Relaxed structures from a DFT study of atomic N adsorbed on chlorinated rutile TiO2(110), with 2.6 terminal Cl and 2.6 bridging Cl per nm²

They can include metastable forms and reference structures, such as a clean host or a free molecule. Learned potentials proposed many of the starting structures, and made any amorphous part.

A slab (Cl6H12NO75Ti36, net moment 1 μB), relaxed in r2SCAN+rVV10 with the first 54 atoms held:
130
Lattice="10.9719 0 0 3.3121 10.4601 0 0 0 28" pbc="T T F"
H 0.694 0.504 5
H 3.074 2.247 5
H 5.455 3.991 5
H 7.835 5.734 5
H 10.216 7.477 5
H 12.597 9.221 5
H 6.2 1.511 5.433
O 2.484 1.582 5.391
O 4.865 3.325 5.391
H 8.581 3.255 5.433
H 10.962 4.998 5.433
O 7.245 5.068 5.391
H 2.371 6.741 5.433
O 9.626 6.812 5.391
H 4.751 8.485 5.433
O 12.007 8.555 5.391
H 7.132 10.228 5.433
O 3.415 10.299 5.391
O 6.676 0.872 6.001
O 9.057 2.615 6.001
O 11.438 4.358 6.001
O 2.846 6.102 6.001
O 5.227 7.845 6.001
O 7.608 9.588 6.001
Ti 0 0 7.27
Ti 5.486 0 7.27
O 9.032 0.152 7.27
O 4.321 1.591 7.27
Ti 2.381 1.743 7.27
Ti 7.867 1.743 7.27
O 11.413 1.895 7.27
O 6.701 3.335 7.27
Ti 4.761 3.487 7.27
Ti 10.247 3.487 7.27
O 2.821 3.639 7.27
O 9.082 5.078 7.27
Ti 1.656 5.23 7.27
Ti 7.142 5.23 7.27
O 5.202 5.382 7.27
O 11.463 6.821 7.27
Ti 4.037 6.973 7.27
Ti 9.523 6.973 7.27
O 7.583 7.125 7.27
O 2.871 8.565 7.27
Ti 6.417 8.717 7.27
Ti 11.903 8.717 7.27
O 9.963 8.869 7.27
O 5.252 10.308 7.27
O 6.676 0.872 8.538
O 9.057 2.615 8.538
O 11.438 4.358 8.538
O 2.846 6.102 8.538
O 5.227 7.845 8.538
O 7.608 9.588 8.538
O 0.03 0.007 9.268
O 2.417 1.742 9.303
O 4.765 3.457 9.299
O 7.163 5.216 9.282
O 9.539 6.969 9.287
O 11.908 8.706 9.275
Ti 5.911 4.308 10.448
Ti 13.109 9.583 10.355
O 8.627 0.709 10.541
Ti 1.303 0.924 10.495
O 11.002 2.45 10.537
O 2.421 4.202 10.542
O 9.502 4.492 10.538
O 4.803 5.946 10.524
Ti 8.353 6.121 10.491
O 11.893 6.252 10.527
O 7.176 7.684 10.541
O 3.294 7.997 10.52
O 9.569 9.439 10.537
O 5.686 9.731 10.546
Ti 6.69 0.842 10.575
O 4.768 1.012 10.569
Ti 9.069 2.625 10.555
O 7.136 2.749 10.558
Ti 11.463 4.338 10.585
Ti 2.858 6.096 10.575
Ti 5.227 7.833 10.61
Ti 10.67 7.766 10.593
Ti 7.621 9.594 10.579
Ti 3.604 2.626 10.732
O 4.806 3.486 11.846
O 7.161 5.221 11.78
O 9.535 6.973 11.817
O 11.908 8.735 11.805
O 3.308 10.429 11.775
O 2.394 1.716 11.851
O 11.467 4.372 12.481
O 2.857 6.115 12.489
O 5.203 7.833 12.532
O 7.645 9.588 12.517
O 6.685 0.851 12.611
O 9.083 2.607 12.556
Ti 7.161 5.235 13.549
Ti 3.328 10.449 13.54
Ti 11.876 8.75 13.589
Ti 7.877 1.767 13.664
Ti 6.465 8.723 13.701
O 11.409 1.86 13.798
O 6.754 3.353 13.845
O 2.868 3.589 13.845
O 9.084 5.083 13.823
O 5.257 5.387 13.804
O 7.589 7.087 13.833
O 5.22 10.277 13.818
O 9.068 0.148 13.863
Ti 10.398 3.576 13.85
Ti 1.692 5.234 13.923
Ti 3.929 6.921 13.859
O 11.474 6.883 13.869
O 2.829 8.585 13.894
O 4.344 1.558 13.971
Ti 2.36 1.733 14.034
Ti 4.783 3.534 14.04
O 9.974 8.881 13.956
Ti 9.552 6.94 14.066
Ti 8.728 10.44 14.063
O 11.496 4.38 15.006
O 2.853 6.069 15.014
N 7.39 9.417 15.174
Cl 6.919 0.936 15.66
Cl 9.206 2.726 15.655
Cl 5.158 7.754 15.669
O 8.068 10.003 16.002
Cl 2.19 1.631 16.244
Cl 4.885 3.68 16.246
Cl 9.479 6.898 16.283

A slab (Cl6H12NO75Ti36, net moment 1 μB), relaxed in r2SCAN+rVV10 with the first 54 atoms held:
130
Lattice="10.9719 0 0 3.3121 10.4601 0 0 0 28" pbc="T T F"
H 0.694 0.504 5
H 3.074 2.247 5
H 5.455 3.991 5
H 7.835 5.734 5
H 10.216 7.477 5
H 12.597 9.221 5
H 6.2 1.511 5.433
O 2.484 1.582 5.391
O 4.865 3.325 5.391
H 8.581 3.255 5.433
H 10.962 4.998 5.433
O 7.245 5.068 5.391
H 2.371 6.741 5.433
O 9.626 6.812 5.391
H 4.751 8.485 5.433
O 12.007 8.555 5.391
H 7.132 10.228 5.433
O 3.415 10.299 5.391
O 6.676 0.872 6.001
O 9.057 2.615 6.001
O 11.438 4.358 6.001
O 2.846 6.102 6.001
O 5.227 7.845 6.001
O 7.608 9.588 6.001
Ti 0 0 7.27
Ti 5.486 0 7.27
O 9.032 0.152 7.27
O 4.321 1.591 7.27
Ti 2.381 1.743 7.27
Ti 7.867 1.743 7.27
O 11.413 1.895 7.27
O 6.701 3.335 7.27
Ti 4.761 3.487 7.27
Ti 10.247 3.487 7.27
O 2.821 3.639 7.27
O 9.082 5.078 7.27
Ti 1.656 5.23 7.27
Ti 7.142 5.23 7.27
O 5.202 5.382 7.27
O 11.463 6.821 7.27
Ti 4.037 6.973 7.27
Ti 9.523 6.973 7.27
O 7.583 7.125 7.27
O 2.871 8.565 7.27
Ti 6.417 8.717 7.27
Ti 11.903 8.717 7.27
O 9.963 8.869 7.27
O 5.252 10.308 7.27
O 6.676 0.872 8.538
O 9.057 2.615 8.538
O 11.438 4.358 8.538
O 2.846 6.102 8.538
O 5.227 7.845 8.538
O 7.608 9.588 8.538
O 0.04 0.005 9.269
O 2.416 1.741 9.305
O 4.757 3.46 9.301
O 7.163 5.224 9.284
O 9.536 6.968 9.289
O 11.91 8.698 9.273
Ti 5.915 4.31 10.442
Ti 13.113 9.581 10.352
O 8.631 0.706 10.515
Ti 1.3 0.928 10.498
O 10.998 2.449 10.536
O 7.135 2.755 10.535
O 9.497 4.488 10.54
O 4.804 5.953 10.536
Ti 8.355 6.118 10.502
O 11.894 6.248 10.538
O 3.303 7.997 10.531
O 9.571 9.437 10.537
Ti 7.607 9.589 10.516
Ti 6.694 0.844 10.566
O 4.767 1.013 10.568
Ti 9.065 2.619 10.553
O 2.416 4.203 10.559
Ti 11.461 4.341 10.554
Ti 2.864 6.1 10.632
O 7.174 7.687 10.556
Ti 10.672 7.77 10.587
O 5.685 9.729 10.561
Ti 3.608 2.63 10.736
Ti 5.22 7.825 10.681
O 2.386 1.725 11.848
O 4.805 3.514 11.846
O 7.143 5.225 11.793
O 9.543 6.956 11.811
O 11.943 8.719 11.795
O 3.299 10.422 11.786
O 9.044 2.573 12.549
O 11.443 4.362 12.474
O 2.888 6.136 12.53
O 7.644 9.588 12.483
O 6.736 0.886 12.565
O 5.183 7.818 12.596
Ti 7.147 5.25 13.564
Ti 11.886 8.724 13.579
Ti 3.33 10.457 13.551
Ti 7.893 1.758 13.693
O 11.402 1.841 13.809
O 2.859 3.601 13.842
O 9.054 5.078 13.845
Ti 1.692 5.2 13.809
O 7.603 7.103 13.8
Ti 6.497 8.752 13.75
O 10.013 8.86 13.83
O 5.232 10.28 13.788
O 9.064 0.127 13.881
O 4.347 1.611 13.873
O 6.743 3.357 13.853
Ti 10.385 3.579 13.866
O 5.24 5.424 13.927
O 11.49 6.864 13.862
Ti 8.713 10.411 13.879
Ti 2.377 1.719 14.028
Ti 4.793 3.494 14.037
Ti 3.974 6.958 14.038
Ti 9.552 6.95 14.048
O 2.861 8.565 13.996
O 11.446 4.341 14.99
O 7.624 9.591 14.966
N 2.646 5.929 15.252
Cl 9.109 2.639 15.647
Cl 6.698 0.774 15.657
Cl 5.501 7.97 15.704
O 3.332 6.62 15.988
Cl 2.233 1.589 16.23
Cl 4.864 3.619 16.256
Cl 9.499 6.983 16.26

A slab (Cl6H12NO75Ti36, net moment 1 μB), relaxed in r2SCAN+rVV10 with the first 54 atoms held:
130
Lattice="10.9719 0 0 3.3121 10.4601 0 0 0 28" pbc="T T F"
H 0.694 0.504 5
H 3.074 2.247 5
H 5.455 3.991 5
H 7.835 5.734 5
H 10.216 7.477 5
H 12.597 9.221 5
H 6.2 1.511 5.433
O 2.484 1.582 5.391
O 4.865 3.325 5.391
H 8.581 3.255 5.433
H 10.962 4.998 5.433
O 7.245 5.068 5.391
H 2.371 6.741 5.433
O 9.626 6.812 5.391
H 4.751 8.485 5.433
O 12.007 8.555 5.391
H 7.132 10.228 5.433
O 3.415 10.299 5.391
O 6.676 0.872 6.001
O 9.057 2.615 6.001
O 11.438 4.358 6.001
O 2.846 6.102 6.001
O 5.227 7.845 6.001
O 7.608 9.588 6.001
Ti 0 0 7.27
Ti 5.486 0 7.27
O 9.032 0.152 7.27
O 4.321 1.591 7.27
Ti 2.381 1.743 7.27
Ti 7.867 1.743 7.27
O 11.413 1.895 7.27
O 6.701 3.335 7.27
Ti 4.761 3.487 7.27
Ti 10.247 3.487 7.27
O 2.821 3.639 7.27
O 9.082 5.078 7.27
Ti 1.656 5.23 7.27
Ti 7.142 5.23 7.27
O 5.202 5.382 7.27
O 11.463 6.821 7.27
Ti 4.037 6.973 7.27
Ti 9.523 6.973 7.27
O 7.583 7.125 7.27
O 2.871 8.565 7.27
Ti 6.417 8.717 7.27
Ti 11.903 8.717 7.27
O 9.963 8.869 7.27
O 5.252 10.308 7.27
O 6.676 0.872 8.538
O 9.057 2.615 8.538
O 11.438 4.358 8.538
O 2.846 6.102 8.538
O 5.227 7.845 8.538
O 7.608 9.588 8.538
O 0.032 0.006 9.271
O 2.413 1.748 9.306
O 4.766 3.455 9.3
O 7.163 5.212 9.283
O 9.547 6.964 9.287
O 11.91 8.703 9.274
Ti 5.916 4.3 10.45
Ti 13.11 9.579 10.357
O 8.63 0.71 10.541
Ti 1.297 0.926 10.499
O 4.803 5.946 10.523
Ti 2.867 6.093 10.509
Ti 8.346 6.127 10.491
O 11.9 6.25 10.549
O 7.18 7.683 10.529
O 3.296 7.994 10.523
O 9.565 9.431 10.538
Ti 7.613 9.6 10.524
O 5.685 9.734 10.539
Ti 6.701 0.84 10.588
O 4.761 1.009 10.57
O 10.997 2.451 10.551
Ti 9.08 2.631 10.551
O 7.141 2.75 10.565
O 2.42 4.207 10.56
O 9.503 4.485 10.55
Ti 10.668 7.763 10.595
Ti 3.596 2.627 10.731
Ti 11.451 4.342 10.684
Ti 5.231 7.833 10.655
O 4.795 3.508 11.838
O 7.184 5.21 11.79
O 9.535 6.949 11.814
O 11.933 8.724 11.793
O 14.269 10.453 11.79
O 2.377 1.722 11.854
O 11.446 4.352 12.545
O 2.882 6.12 12.486
O 5.226 7.84 12.53
O 7.615 9.562 12.493
O 6.69 0.846 12.574
O 9.091 2.605 12.603
Ti 7.177 5.213 13.561
Ti 11.89 8.728 13.576
Ti 3.323 10.459 13.556
Ti 7.901 1.762 13.664
O 6.726 3.333 13.819
O 2.839 3.595 13.845
Ti 1.75 5.27 13.777
O 5.29 5.407 13.808
O 7.597 7.075 13.831
Ti 6.496 8.739 13.773
O 9.996 8.852 13.824
O 5.209 10.278 13.801
O 9.041 0.125 13.882
O 4.346 1.605 13.874
O 11.397 1.878 13.924
Ti 3.967 6.93 13.871
O 11.485 6.856 13.854
O 2.861 8.6 13.897
Ti 8.697 10.416 13.903
Ti 2.4 1.71 14.039
Ti 4.784 3.529 14.02
O 9.106 5.061 13.954
Ti 10.356 3.534 14.086
Ti 9.544 6.977 14.064
O 2.896 6.087 14.981
O 7.556 9.55 14.981
O 11.709 4.542 15.226
Cl 6.581 0.659 15.709
Cl 8.828 2.494 15.664
Cl 5.257 7.831 15.67
N 10.926 3.891 15.988
Cl 2.316 1.58 16.248
Cl 4.897 3.682 16.226
Cl 9.537 7.042 16.278

A slab (Cl6H12NO75Ti36, net moment 1 μB), relaxed in r2SCAN+rVV10 with the first 54 atoms held:
130
Lattice="10.9719 0 0 3.3121 10.4601 0 0 0 28" pbc="T T F"
H 0.694 0.504 5
H 3.074 2.247 5
H 5.455 3.991 5
H 7.835 5.734 5
H 10.216 7.477 5
H 12.597 9.221 5
H 6.2 1.511 5.433
O 2.484 1.582 5.391
O 4.865 3.325 5.391
H 8.581 3.255 5.433
H 10.962 4.998 5.433
O 7.245 5.068 5.391
H 2.371 6.741 5.433
O 9.626 6.812 5.391
H 4.751 8.485 5.433
O 12.007 8.555 5.391
H 7.132 10.228 5.433
O 3.415 10.299 5.391
O 6.676 0.872 6.001
O 9.057 2.615 6.001
O 11.438 4.358 6.001
O 2.846 6.102 6.001
O 5.227 7.845 6.001
O 7.608 9.588 6.001
Ti 0 0 7.27
Ti 5.486 0 7.27
O 9.032 0.152 7.27
O 4.321 1.591 7.27
Ti 2.381 1.743 7.27
Ti 7.867 1.743 7.27
O 11.413 1.895 7.27
O 6.701 3.335 7.27
Ti 4.761 3.487 7.27
Ti 10.247 3.487 7.27
O 2.821 3.639 7.27
O 9.082 5.078 7.27
Ti 1.656 5.23 7.27
Ti 7.142 5.23 7.27
O 5.202 5.382 7.27
O 11.463 6.821 7.27
Ti 4.037 6.973 7.27
Ti 9.523 6.973 7.27
O 7.583 7.125 7.27
O 2.871 8.565 7.27
Ti 6.417 8.717 7.27
Ti 11.903 8.717 7.27
O 9.963 8.869 7.27
O 5.252 10.308 7.27
O 6.676 0.872 8.538
O 9.057 2.615 8.538
O 11.438 4.358 8.538
O 2.846 6.102 8.538
O 5.227 7.845 8.538
O 7.608 9.588 8.538
O 0.034 0.005 9.269
O 2.417 1.744 9.306
O 4.761 3.458 9.301
O 7.16 5.218 9.282
O 9.541 6.97 9.288
O 11.909 8.702 9.275
Ti 5.91 4.31 10.445
Ti 13.111 9.579 10.353
O 8.628 0.706 10.527
Ti 1.296 0.932 10.499
O 11.003 2.454 10.534
Ti 9.068 2.618 10.536
O 7.135 2.751 10.546
O 2.423 4.207 10.546
O 9.504 4.492 10.536
O 4.8 5.947 10.537
Ti 8.361 6.111 10.493
O 11.897 6.254 10.528
O 7.179 7.687 10.542
O 3.297 7.995 10.533
O 9.563 9.432 10.542
Ti 7.608 9.588 10.527
O 5.687 9.733 10.548
Ti 6.691 0.847 10.602
O 4.759 1.008 10.572
Ti 11.464 4.346 10.603
Ti 2.856 6.098 10.56
Ti 10.662 7.774 10.597
Ti 3.602 2.624 10.736
Ti 5.234 7.833 10.665
O 4.803 3.497 11.847
O 7.168 5.218 11.782
O 9.539 6.954 11.817
O 11.925 8.725 11.803
O 14.276 10.438 11.78
O 2.378 1.728 11.857
O 9.078 2.594 12.526
O 11.474 4.383 12.494
O 2.845 6.107 12.512
O 7.62 9.575 12.516
O 6.694 0.854 12.576
O 5.223 7.845 12.555
Ti 3.335 10.439 13.545
Ti 7.156 5.239 13.551
Ti 11.887 8.734 13.586
Ti 7.913 1.779 13.687
Ti 10.385 3.56 13.842
O 5.259 5.398 13.805
Ti 3.929 6.899 13.825
O 7.59 7.091 13.846
Ti 6.49 8.744 13.826
O 5.223 10.278 13.824
O 9.065 0.138 13.895
O 4.34 1.604 13.894
O 11.391 1.849 13.855
O 6.759 3.354 13.858
O 2.85 3.598 13.88
O 9.069 5.071 13.879
O 11.478 6.87 13.902
O 2.851 8.582 13.899
O 9.995 8.859 13.862
Ti 8.706 10.413 13.885
Ti 4.779 3.516 14.03
Ti 1.679 5.228 13.979
Ti 2.38 1.725 14.051
Ti 9.545 6.958 14.082
O 11.447 4.345 15.039
O 2.871 6.081 15.031
O 7.595 9.57 15.004
N 9.066 2.639 15.171
Cl 6.727 0.815 15.654
Cl 5.245 7.824 15.672
Cl 4.897 3.689 16.242
Cl 2.252 1.601 16.259
Cl 9.487 6.977 16.296
Cl 9.022 2.847 16.764
